Relaxed structures from a DFT study of an O vacancy in amorphous In-Ga-Zn oxide (In:Ga:Zn = 4:2:3)

They can include metastable forms and reference structures, such as a clean host or a free molecule. Learned potentials proposed many of the starting structures, and made any amorphous part.

A periodic cell (Ga16In32O95Zn24, charge +2), relaxed in r2SCAN:
167
Lattice="12.9054 0 0 0 12.9054 0 0 0 12.9054" pbc="T T T"
O 11.115 4.028 0.031
Ga 11.354 5.847 0.026
O 9.424 1.64 0.128
O 11.179 9.034 0.07
O 12.017 12.065 0.09
O 0.195 6.497 0.422
O 2.576 4.264 0.611
In 9.116 8.305 0.7
In 6.191 10.431 0.699
O 6.591 1.103 0.948
In 11.301 1.06 0.861
In 0.3 8.588 0.854
O 5.173 6.259 0.973
O 0.553 1.34 1.067
Zn 6.25 3.019 1.149
O 10.041 6.512 1.137
O 7.052 8.542 1.079
O 3.464 1.802 1.323
O 2.387 8.807 1.309
In 10.972 10.765 1.379
O 4.583 11.774 1.4
Ga 3.122 12.902 1.357
Zn 8.32 0.545 1.532
O 7.99 3.863 1.548
Zn 1.65 2.884 1.55
Zn 3.914 4.995 1.924
O 9.978 12.49 1.952
O 12.795 10.171 2.211
In 6.351 7.092 2.448
O 9.592 9.47 2.368
O 7.054 11.294 2.461
O 5.235 3.759 2.643
O 12.039 5.219 2.745
Zn 0.853 5.928 2.682
O 11.505 1.675 3.017
O 2.728 6.101 2.97
Ga 8.441 3.208 3.144
Zn 2.498 8.212 3.103
Ga 5.462 12.024 3.05
O 2.406 12.785 3.095
Zn 4.254 2.089 3.181
In 10.175 6.091 3.2
In 0.609 0.919 3.395
O 8.55 1.362 3.41
O 1.141 3.06 3.407
O 8.175 6.617 3.367
O 0.545 7.752 3.479
In 8.132 9.978 3.744
O 5.543 0.747 3.828
In 11.935 3.53 3.91
In 10.243 0.142 3.996
O 9.828 4.093 4.013
O 6.39 8.689 3.954
Ga 0.034 10.433 3.991
O 4.377 10.899 4.041
O 12.298 12.175 4.199
O 5.494 6.004 4.335
O 7.262 3.342 4.635
Ga 5.497 4.12 4.673
Ga 2.948 11.912 4.655
Zn 7.098 1.287 4.762
O 3.895 3.117 4.808
Zn 3.537 6.27 4.81
O 3.275 8.232 4.894
O 9.159 11.428 4.87
Ga 12.477 7.698 5.024
O 10.987 6.629 5.146
O 11.835 9.442 5.085
O 1.541 10.705 5.105
In 7.263 7.088 5.192
In 5.006 9.405 5.38
O 1.152 1.181 5.471
In 1.92 3.326 5.514
O 12.768 3.887 5.771
Zn 8.819 4.037 5.752
O 8.537 8.784 5.775
O 10.831 0.765 5.92
O 3.632 12.748 6.089
O 2.56 5.325 6.155
In 10.147 10.172 6.221
In 12.649 12.68 6.324
O 6.35 10.814 6.427
O 8.311 5.757 6.455
In 2.142 9.194 6.539
O 5.787 4.166 6.625
O 0.64 7.669 6.605
O 7.878 1.153 6.7
O 6.176 7.638 6.943
O 9.929 3.195 7.043
In 9.989 6.809 7.003
Zn 2.499 0.936 7.186
Ga 9.757 1.389 7.233
O 3.961 9.839 7.152
Zn 7.408 12.244 7.229
Ga 1.647 6.248 7.442
O 11.563 11.17 7.436
Zn 4.625 11.645 7.354
Zn 6.922 2.712 7.506
In 11.845 3.844 7.589
In 7.317 9.287 7.572
O 2.559 2.857 7.708
O 10.481 8.609 7.677
Zn 4.296 3.686 7.841
O 0.855 0.107 8.04
In 6.636 5.75 7.96
O 8.635 10.911 8.122
O 0.556 5.136 8.426
In 12.249 9.284 8.404
O 1.32 9.87 8.432
O 10.819 5.542 8.523
O 2.73 7.146 8.648
O 3.567 12.796 8.732
O 10.378 0.698 8.834
O 5.465 2.256 8.783
O 7.733 4.011 8.787
O 6.216 12.252 8.923
Zn 10.372 11.546 9.114
O 12.52 2.665 9.171
O 5.151 4.957 9.196
O 8.098 6.856 9.172
Zn 12.391 0.75 9.411
In 1.951 11.689 9.351
Ga 5.021 0.645 9.539
In 1.542 3.32 9.561
O 12.857 7.698 9.733
O 6.651 9.413 9.71
Ga 12.241 5.997 9.761
Zn 3.813 6.055 9.941
In 9.201 5.113 9.973
In 1.881 8.473 10.127
O 11.294 10.05 10.113
In 7.664 11.295 10.177
In 6.485 3.392 10.399
O 10.077 3.268 10.492
Zn 4.96 9.844 10.477
O 3.136 10.247 10.451
Ga 7.37 7.832 10.584
O 0.447 12.353 10.613
O 2.897 4.389 10.715
O 9.423 12.05 10.819
In 9.52 1.229 10.89
O 7.4 1.493 10.868
O 0.073 4.693 10.98
O 10.828 6.403 11.138
Zn 10.682 8.46 11.065
O 5.877 7.007 11.228
O 4.717 1.002 11.335
O 1.8 1.931 11.292
Ga 11.747 3.287 11.286
O 2.916 7.11 11.475
O 8.733 8.571 11.545
Zn 12.354 10.853 11.526
O 11.918 1.488 11.63
O 7.919 4.695 11.643
O 0.931 9.495 11.888
O 6.608 11.654 11.96
Ga 6.347 0.6 12.138
In 3.548 2.72 12.132
In 1.691 5.524 12.137
Ga 0.784 0.549 12.164
O 5.457 3.638 12.286
Zn 6.309 5.481 12.41
O 4.709 9.498 12.446
Zn 4.49 7.587 12.591
In 2.745 10.272 12.706
Zn 9.143 3.644 12.895
O 2.181 12.26 12.851

A periodic cell (Ga16In32O95Zn24, charge +2), relaxed in HSE06:
167
Lattice="12.9054 0 0 0 12.9054 0 0 0 12.9054" pbc="T T T"
Zn 9.154 3.639 0.001
O 11.117 4.059 0.037
Ga 11.349 5.875 0.027
O 9.483 1.637 0.112
O 11.165 9.015 0.078
O 11.961 12.031 0.08
O 0.195 6.509 0.418
O 2.569 4.261 0.601
In 9.094 8.296 0.707
In 6.173 10.432 0.714
In 11.337 1.018 0.849
In 0.284 8.607 0.834
O 6.622 1.11 0.941
O 0.566 1.323 1.044
O 5.192 6.272 0.99
O 7.036 8.547 1.094
Zn 6.253 3.02 1.153
O 10.041 6.525 1.153
O 3.466 1.8 1.322
O 2.348 8.846 1.303
In 10.942 10.751 1.372
O 4.593 11.801 1.41
Ga 3.118 12.902 1.359
Zn 8.363 0.589 1.519
Zn 1.662 2.864 1.552
O 8.002 3.839 1.556
Zn 3.917 5.004 1.916
O 9.996 12.496 1.962
O 12.749 10.158 2.213
O 9.554 9.483 2.344
In 6.359 7.098 2.468
O 7.031 11.266 2.476
O 5.234 3.761 2.645
Zn 0.84 5.952 2.663
O 12.033 5.219 2.761
O 11.533 1.669 3.017
O 2.723 6.109 2.957
Zn 2.478 8.214 3.091
Ga 5.467 12.042 3.052
O 2.392 12.792 3.094
Zn 4.267 2.097 3.194
Ga 8.449 3.21 3.158
In 10.172 6.084 3.207
In 0.614 0.926 3.426
O 8.572 1.369 3.418
O 1.147 3.048 3.408
O 8.178 6.627 3.385
O 0.536 7.753 3.48
In 8.128 9.981 3.744
O 5.553 0.752 3.843
In 11.946 3.528 3.899
In 10.256 0.141 3.992
O 9.838 4.093 4.011
O 6.389 8.684 3.972
Ga 0.021 10.435 3.982
O 4.379 10.916 4.035
O 12.313 12.18 4.223
O 5.507 6.004 4.347
O 7.27 3.346 4.64
Ga 2.934 11.898 4.639
Ga 5.505 4.126 4.684
Zn 7.118 1.294 4.763
O 3.894 3.14 4.812
Zn 3.531 6.277 4.796
O 9.19 11.413 4.843
O 3.283 8.238 4.874
Ga 12.475 7.699 5.021
O 10.98 6.641 5.145
O 11.836 9.439 5.078
O 1.551 10.668 5.059
In 7.271 7.1 5.21
In 4.992 9.422 5.353
O 1.124 1.204 5.493
In 1.921 3.338 5.516
O 12.768 3.885 5.759
Zn 8.835 4.053 5.751
O 8.51 8.824 5.765
O 10.814 0.761 5.918
O 2.55 5.33 6.144
O 3.584 12.734 6.083
In 10.152 10.155 6.197
In 12.619 12.694 6.335
O 6.317 10.832 6.443
O 8.33 5.772 6.461
In 2.13 9.191 6.511
O 5.806 4.159 6.635
O 0.659 7.662 6.58
O 7.88 1.149 6.718
O 9.947 3.195 7.036
In 10.016 6.787 7.014
O 6.218 7.622 6.977
O 3.945 9.821 7.118
Zn 2.467 0.935 7.186
Ga 9.757 1.395 7.236
Zn 4.585 11.634 7.336
Zn 7.383 12.251 7.275
Ga 1.645 6.248 7.436
O 11.538 11.163 7.422
Zn 6.917 2.701 7.529
In 11.859 3.84 7.579
O 10.499 8.596 7.64
In 7.293 9.309 7.559
O 2.568 2.859 7.711
Zn 4.313 3.68 7.851
O 0.842 0.07 8.033
In 6.659 5.737 7.973
O 8.604 10.901 8.138
O 0.551 5.143 8.418
In 12.232 9.299 8.412
O 1.305 9.86 8.411
O 10.822 5.527 8.526
O 2.721 7.132 8.654
O 3.562 12.771 8.736
O 10.384 0.704 8.832
O 5.464 2.248 8.809
O 7.741 3.996 8.802
O 6.215 12.259 8.963
O 12.558 2.661 9.123
Zn 10.342 11.545 9.096
O 5.169 4.959 9.202
O 8.106 6.816 9.208
In 1.943 11.664 9.334
Zn 12.403 0.763 9.419
Ga 5.002 0.638 9.551
In 1.548 3.333 9.551
O 12.853 7.697 9.705
O 6.65 9.406 9.716
Ga 12.239 5.995 9.758
Zn 3.808 6.045 9.935
In 9.208 5.092 9.983
In 1.869 8.456 10.113
O 11.282 10.056 10.108
In 7.647 11.285 10.194
In 6.495 3.384 10.408
O 3.122 10.216 10.433
O 10.101 3.26 10.499
Zn 4.951 9.812 10.493
Ga 7.373 7.825 10.581
O 0.479 12.362 10.617
O 2.887 4.396 10.712
O 9.396 12.068 10.794
In 9.515 1.232 10.881
O 7.411 1.506 10.893
O 0.075 4.691 10.975
O 10.836 6.404 11.136
Zn 10.666 8.472 11.078
O 5.881 7.018 11.241
O 4.727 1.006 11.344
O 1.846 1.942 11.269
Ga 11.75 3.299 11.324
O 2.902 7.108 11.481
Zn 12.359 10.869 11.51
O 11.971 1.503 11.624
O 7.925 4.681 11.644
O 8.722 8.556 11.562
O 0.918 9.49 11.869
O 6.622 11.648 11.986
Ga 0.836 0.584 12.137
Ga 6.353 0.594 12.143
In 3.562 2.736 12.133
In 1.687 5.522 12.136
O 5.459 3.643 12.28
Zn 6.313 5.486 12.405
O 4.687 9.509 12.461
Zn 4.491 7.587 12.594
In 2.72 10.267 12.681
O 2.189 12.253 12.851

A periodic cell (Ga16In32O95Zn24, charge +2), relaxed in r2SCAN:
167
Lattice="12.9054 0 0 0 12.9054 0 0 0 12.9054" pbc="T T T"
O 11.108 4.046 0.029
Ga 11.353 5.865 0.009
O 11.165 9.066 0.021
O 9.426 1.633 0.124
O 12.014 12.065 0.1
O 0.184 6.529 0.414
O 2.572 4.27 0.645
In 9.116 8.326 0.645
In 6.17 10.434 0.721
In 0.305 8.624 0.841
In 11.303 1.062 0.864
O 6.594 1.146 0.984
O 5.186 6.257 0.968
O 0.556 1.335 1.078
O 10.051 6.545 1.122
O 7.085 8.541 1.077
Zn 6.261 3.053 1.161
O 3.453 1.799 1.351
O 2.336 8.872 1.376
In 10.954 10.771 1.379
Ga 3.121 12.893 1.373
Zn 8.312 0.538 1.546
O 4.599 11.816 1.469
Zn 1.651 2.877 1.57
O 8.008 3.878 1.551
Zn 3.919 5.021 1.938
O 9.979 12.501 1.964
O 12.74 10.146 2.243
O 9.602 9.452 2.348
In 6.369 7.102 2.428
O 7.064 11.3 2.482
O 5.232 3.766 2.655
Zn 0.873 5.973 2.709
O 12.066 5.241 2.753
O 11.517 1.676 3.034
O 2.755 6.141 3.004
Ga 8.457 3.215 3.145
Ga 5.483 12.02 3.103
O 2.383 12.751 3.105
Zn 4.274 2.083 3.189
In 10.193 6.105 3.182
Zn 2.514 8.257 3.156
In 0.61 0.915 3.425
O 8.562 1.371 3.426
O 1.147 3.055 3.426
O 8.184 6.583 3.352
O 0.59 7.767 3.557
In 8.151 9.969 3.719
O 5.543 0.742 3.89
In 11.95 3.545 3.913
In 10.251 0.144 4.005
O 9.846 4.104 4.01
O 6.413 8.68 3.952
Ga 0.037 10.407 4.014
O 4.421 10.875 4.122
O 12.316 12.159 4.24
O 5.501 6.003 4.341
O 7.277 3.353 4.638
Ga 2.944 11.868 4.639
Ga 5.503 4.119 4.672
Zn 7.118 1.297 4.78
O 3.898 3.115 4.817
Zn 3.559 6.28 4.839
O 9.174 11.415 4.859
O 3.323 8.261 4.994
Ga 12.501 7.684 5.076
O 11.855 9.427 5.134
O 1.574 10.643 5.11
O 11.006 6.618 5.151
In 7.283 7.063 5.166
O 1.134 1.2 5.502
In 1.928 3.336 5.528
In 5.081 9.369 5.455
O 8.586 8.753 5.743
O 12.781 3.917 5.778
Zn 8.835 4.041 5.75
O 10.817 0.767 5.934
O 3.572 12.722 6.091
O 2.594 5.332 6.191
In 10.168 10.183 6.213
In 12.635 12.696 6.356
O 8.316 5.759 6.46
O 6.372 10.796 6.458
O 5.788 4.157 6.625
In 2.177 9.193 6.598
O 7.879 1.146 6.73
O 0.661 7.664 6.652
O 6.174 7.674 6.895
O 9.942 3.205 7.049
In 10.007 6.805 6.995
Zn 2.471 0.937 7.207
Ga 9.758 1.401 7.254
Zn 4.688 11.744 7.286
Zn 7.441 12.234 7.291
O 4.034 9.835 7.374
O 11.556 11.178 7.449
Zn 6.914 2.705 7.522
Ga 1.683 6.256 7.483
In 7.454 9.24 7.546
In 11.863 3.85 7.597
O 2.552 2.855 7.72
O 10.452 8.611 7.699
Zn 4.289 3.681 7.838
In 6.626 5.746 7.941
O 0.845 0.109 8.071
O 8.656 10.903 8.121
In 12.24 9.293 8.4
O 1.309 9.887 8.415
O 0.579 5.148 8.454
O 10.825 5.545 8.526
O 2.781 7.195 8.662
O 3.569 12.793 8.734
O 5.456 2.241 8.795
O 7.724 4.017 8.789
O 10.385 0.709 8.851
O 6.194 12.219 8.942
Zn 10.336 11.547 9.126
O 12.524 2.681 9.19
O 5.133 4.956 9.174
O 8.063 6.868 9.152
Zn 4.656 9.705 9.257
Zn 12.386 0.76 9.448
In 1.951 11.687 9.379
Ga 5.016 0.633 9.575
In 1.551 3.326 9.582
O 6.555 9.364 9.557
O 12.853 7.705 9.724
Ga 12.236 6.005 9.77
In 9.189 5.12 9.97
Zn 3.854 6.07 10.005
O 11.294 10.062 10.111
In 1.856 8.461 10.172
In 7.57 11.186 10.252
In 6.469 3.406 10.401
O 3.186 10.173 10.361
O 10.059 3.269 10.503
Ga 7.273 7.849 10.541
O 0.452 12.353 10.635
O 2.901 4.394 10.741
O 9.343 12.036 10.776
In 9.485 1.211 10.889
O 7.382 1.526 10.887
O 0.054 4.71 10.999
Zn 10.62 8.484 11.026
O 10.798 6.431 11.125
O 5.826 6.951 11.185
O 1.81 1.93 11.307
Ga 11.734 3.287 11.287
O 4.72 0.988 11.368
O 2.897 7.102 11.505
O 8.643 8.65 11.473
Zn 12.346 10.853 11.536
O 11.927 1.49 11.635
O 7.913 4.707 11.643
O 0.964 9.53 11.887
O 6.73 11.707 12.081
Ga 0.799 0.546 12.182
Ga 6.362 0.621 12.176
In 3.552 2.717 12.16
In 1.684 5.519 12.164
O 5.452 3.642 12.294
Zn 6.312 5.482 12.425
Zn 4.515 7.618 12.568
O 4.689 9.477 12.614
In 2.816 10.264 12.682
Zn 9.14 3.639 12.884
O 2.201 12.249 12.851

A periodic cell (Ga16In32O95Zn24, charge +2), relaxed in HSE06:
167
Lattice="12.9054 0 0 0 12.9054 0 0 0 12.9054" pbc="T T T"
O 11.113 4.071 0.032
Ga 11.35 5.888 0.011
O 11.15 9.04 0.038
O 9.485 1.627 0.104
O 11.949 12.027 0.09
O 0.184 6.538 0.412
O 2.567 4.27 0.637
In 9.096 8.31 0.654
In 6.152 10.436 0.729
In 0.284 8.637 0.832
In 11.341 1.019 0.85
O 6.627 1.148 0.969
O 5.209 6.266 0.983
O 0.57 1.318 1.055
O 10.052 6.55 1.14
O 7.072 8.545 1.083
Zn 6.265 3.05 1.163
O 3.455 1.8 1.351
O 2.289 8.909 1.383
In 10.922 10.755 1.375
Ga 3.115 12.897 1.378
Zn 8.359 0.586 1.529
O 4.604 11.842 1.48
Zn 1.663 2.861 1.574
O 8.023 3.849 1.556
Zn 3.927 5.032 1.933
O 9.997 12.506 1.975
O 12.691 10.132 2.249
O 9.562 9.462 2.328
In 6.382 7.111 2.441
O 7.038 11.268 2.495
O 5.235 3.765 2.659
Zn 0.865 5.99 2.701
O 12.063 5.239 2.772
O 11.546 1.669 3.036
O 2.755 6.151 2.996
Ga 5.483 12.03 3.107
O 2.373 12.761 3.11
Zn 4.286 2.089 3.203
Ga 8.467 3.22 3.158
In 10.194 6.098 3.192
Zn 2.494 8.258 3.152
O 8.585 1.379 3.431
O 1.153 3.045 3.43
O 8.189 6.593 3.367
In 0.617 0.923 3.459
O 0.58 7.763 3.562
In 8.145 9.972 3.721
O 5.553 0.743 3.902
In 11.961 3.541 3.907
In 10.265 0.143 4.002
O 9.858 4.104 4.01
O 6.414 8.674 3.967
Ga 0.025 10.412 4.009
O 4.421 10.886 4.122
O 12.33 12.165 4.263
O 5.514 6.002 4.353
O 7.286 3.356 4.641
Ga 2.934 11.856 4.628
Ga 5.511 4.124 4.679
Zn 7.137 1.306 4.775
O 3.897 3.137 4.822
Zn 3.558 6.286 4.832
O 9.201 11.4 4.835
O 3.33 8.267 4.991
Ga 12.498 7.687 5.078
O 11.858 9.427 5.13
O 1.582 10.612 5.071
O 10.997 6.633 5.156
In 7.288 7.071 5.178
In 5.071 9.379 5.437
O 1.109 1.221 5.526
In 1.93 3.348 5.534
O 8.565 8.783 5.738
O 12.782 3.913 5.77
Zn 8.853 4.054 5.752
O 10.803 0.758 5.933
O 3.531 12.705 6.09
O 2.585 5.338 6.186
In 10.173 10.167 6.194
In 12.608 12.706 6.368
O 8.331 5.772 6.465
O 6.343 10.806 6.458
O 5.809 4.151 6.632
O 0.681 7.661 6.631
In 2.166 9.196 6.578
O 7.885 1.146 6.74
O 6.202 7.661 6.915
O 9.962 3.203 7.043
In 10.024 6.791 7.009
Zn 2.441 0.935 7.208
Ga 9.761 1.407 7.258
Zn 4.653 11.736 7.28
Zn 7.42 12.241 7.309
O 4.022 9.817 7.355
O 11.531 11.172 7.438
Zn 6.91 2.694 7.54
Ga 1.682 6.261 7.478
In 7.43 9.264 7.525
In 11.877 3.853 7.589
O 2.56 2.859 7.722
O 10.472 8.602 7.67
Zn 4.304 3.681 7.846
In 6.648 5.733 7.949
O 0.829 0.077 8.067
O 8.624 10.896 8.126
O 0.576 5.158 8.448
In 12.226 9.311 8.41
O 1.294 9.881 8.393
O 10.827 5.532 8.529
O 2.772 7.187 8.672
O 3.555 12.779 8.739
O 5.454 2.241 8.817
O 7.732 4.003 8.8
O 10.389 0.713 8.852
O 6.178 12.233 8.948
O 12.558 2.68 9.148
Zn 10.304 11.542 9.115
O 5.152 4.964 9.176
O 8.073 6.83 9.178
Zn 4.639 9.656 9.236
In 1.944 11.662 9.363
Zn 12.398 0.775 9.459
Ga 4.991 0.634 9.579
In 1.556 3.342 9.573
O 6.556 9.357 9.551
O 12.849 7.707 9.705
Ga 12.235 6.006 9.77
In 9.196 5.1 9.977
Zn 3.843 6.059 9.997
O 11.286 10.072 10.111
In 1.843 8.444 10.171
In 7.533 11.195 10.244
O 3.17 10.143 10.343
In 6.482 3.398 10.407
O 10.08 3.257 10.51
Ga 7.284 7.844 10.532
O 0.489 12.362 10.642
O 2.892 4.402 10.738
O 9.296 12.051 10.747
In 9.476 1.213 10.877
O 7.388 1.531 10.902
O 0.06 4.708 10.995
Zn 10.613 8.495 11.044
O 10.81 6.428 11.125
O 5.839 6.964 11.195
O 1.857 1.948 11.284
Ga 11.738 3.296 11.318
O 4.727 0.999 11.37
O 2.886 7.099 11.511
O 8.642 8.618 11.491
Zn 12.36 10.87 11.522
O 11.985 1.504 11.627
O 7.921 4.692 11.64
O 0.954 9.523 11.878
O 6.708 11.694 12.079
Ga 0.858 0.585 12.153
Ga 6.36 0.612 12.175
In 3.565 2.737 12.161
In 1.681 5.518 12.165
O 5.457 3.646 12.287
Zn 6.318 5.487 12.415
Zn 4.526 7.622 12.562
O 4.655 9.485 12.659
In 2.787 10.257 12.678
Zn 9.156 3.633 12.891
O 2.209 12.245 12.854

A periodic cell (Ga16In32O95Zn24), relaxed in r2SCAN:
167
Lattice="12.9054 0 0 0 12.9054 0 0 0 12.9054" pbc="T T T"
Zn 9.176 3.634 0.014
O 11.209 8.923 0.048
O 11.66 11.966 0.004
O 9.459 1.605 0.123
O 11.139 4.069 0.087
Ga 11.355 5.906 0.084
O 0.23 6.549 0.427
O 8.689 10.562 0.354
O 2.551 4.289 0.612
In 9.053 8.368 0.643
In 6.45 10.44 0.686
In 0.307 8.715 0.794
O 6.644 1.034 0.881
In 11.306 0.959 0.896
O 5.165 6.238 0.921
O 0.528 1.282 1.107
Zn 6.251 2.94 1.149
O 9.943 6.517 1.096
O 7.009 8.4 1.083
O 3.432 1.824 1.338
O 2.345 8.966 1.324
Ga 3.12 0.005 1.4
In 10.689 10.678 1.358
O 4.585 11.8 1.4
Zn 1.62 2.881 1.518
O 7.969 3.838 1.516
Zn 8.336 0.506 1.56
Zn 3.909 5.017 1.893
O 9.984 12.511 2.089
O 12.644 10.248 2.153
In 6.323 7.004 2.455
O 5.227 3.752 2.622
Zn 0.826 6.073 2.577
O 9.675 9.13 2.602
O 7.005 11.235 2.602
O 11.998 5.373 2.72
O 2.71 6.169 2.896
O 11.495 1.741 3.054
Ga 8.448 3.296 3.142
Zn 2.49 8.297 3.07
Ga 5.405 11.995 3.064
Zn 4.212 2.104 3.18
In 10.137 6.289 3.199
O 2.425 12.878 3.168
In 0.587 0.973 3.434
O 8.545 1.434 3.407
O 1.117 3.109 3.38
O 8.085 6.441 3.429
O 0.548 7.847 3.512
O 5.489 0.741 3.841
In 11.924 3.651 3.838
In 8.139 9.876 3.762
O 6.354 8.625 3.945
Ga 12.889 10.453 3.919
O 9.834 4.174 4.003
In 10.232 0.223 4.058
O 4.288 10.957 4.104
O 12.271 12.211 4.188
O 5.426 5.993 4.351
O 7.255 3.387 4.624
Zn 7.051 1.367 4.694
Ga 5.472 4.128 4.685
Zn 3.478 6.312 4.746
O 3.866 3.135 4.799
Ga 2.904 12 4.759
O 3.228 8.272 4.86
O 9.071 11.468 4.902
Ga 12.473 7.732 5.052
O 11.826 9.477 5.065
O 1.46 10.783 5.119
O 10.974 6.676 5.175
In 7.232 7.07 5.227
In 4.984 9.392 5.324
O 1.148 1.199 5.501
In 1.894 3.383 5.503
O 12.737 3.921 5.732
O 8.524 8.751 5.745
Zn 8.865 4.011 5.753
O 10.798 0.666 6.022
O 2.481 5.403 6.081
In 10.152 10.08 6.22
O 6.351 10.821 6.308
In 12.652 12.569 6.291
O 3.517 12.699 6.314
Zn 7.835 12.059 6.433
O 8.316 5.712 6.453
In 2.124 9.261 6.522
O 7.9 1.128 6.638
O 5.785 4.12 6.63
O 0.638 7.729 6.636
O 6.207 7.621 6.982
O 9.961 3.153 7.062
In 9.953 6.783 7.06
O 3.974 9.829 7.094
Zn 2.356 1.019 7.274
Ga 9.73 1.361 7.305
Zn 4.746 11.613 7.324
Ga 1.657 6.287 7.448
O 11.569 11.1 7.439
Zn 6.911 2.631 7.509
O 2.521 2.996 7.645
In 11.889 3.833 7.585
In 7.245 9.386 7.632
O 10.555 8.55 7.702
O 8.755 10.903 7.741
Zn 4.309 3.658 7.864
In 6.668 5.707 7.96
O 0.749 12.898 8.02
O 0.567 5.166 8.425
O 10.851 5.508 8.536
In 12.284 9.306 8.463
O 1.367 9.903 8.467
O 2.756 7.147 8.657
O 5.469 2.214 8.79
O 7.756 3.935 8.779
O 10.3 0.592 8.938
Zn 10.179 11.444 8.975
O 2.994 0.64 9.149
O 12.599 2.592 9.088
O 8.171 6.765 9.135
O 5.446 12.002 9.059
O 5.178 4.931 9.199
Zn 12.384 0.698 9.396
In 2.011 11.752 9.387
Ga 4.749 0.697 9.565
In 1.586 3.282 9.583
O 6.715 9.391 9.646
Ga 12.283 6.002 9.765
O 12.896 7.728 9.817
In 9.234 5.06 9.974
Zn 3.875 6.078 9.95
In 2.013 8.553 10.123
O 11.227 10.112 10.137
In 6.495 3.359 10.399
Ga 7.373 7.855 10.444
Zn 5.287 10.555 10.438
O 10.17 3.246 10.493
O 3.253 10.372 10.455
O 2.934 4.416 10.705
O 0.469 12.406 10.664
In 9.548 1.231 10.903
O 7.468 1.497 10.852
O 0.121 4.671 10.97
O 10.873 6.358 11.146
Zn 10.8 8.386 11.06
O 5.989 6.926 11.195
In 8.653 10.975 11.208
O 4.744 1.086 11.392
Ga 11.79 3.31 11.386
O 8.792 8.591 11.381
O 1.757 2.1 11.453
O 2.997 7.156 11.479
Zn 12.405 10.885 11.526
O 7.972 4.629 11.637
O 11.95 1.502 11.678
O 1.009 9.58 11.845
O 6.578 11.615 11.783
Ga 6.389 0.544 12.046
In 1.733 5.579 12.114
Ga 0.852 0.631 12.155
In 3.589 2.778 12.172
O 5.504 3.645 12.301
Zn 6.389 5.461 12.434
Zn 4.695 7.686 12.495
O 4.853 9.585 12.47
In 2.898 10.326 12.666
O 2.161 12.284 12.894
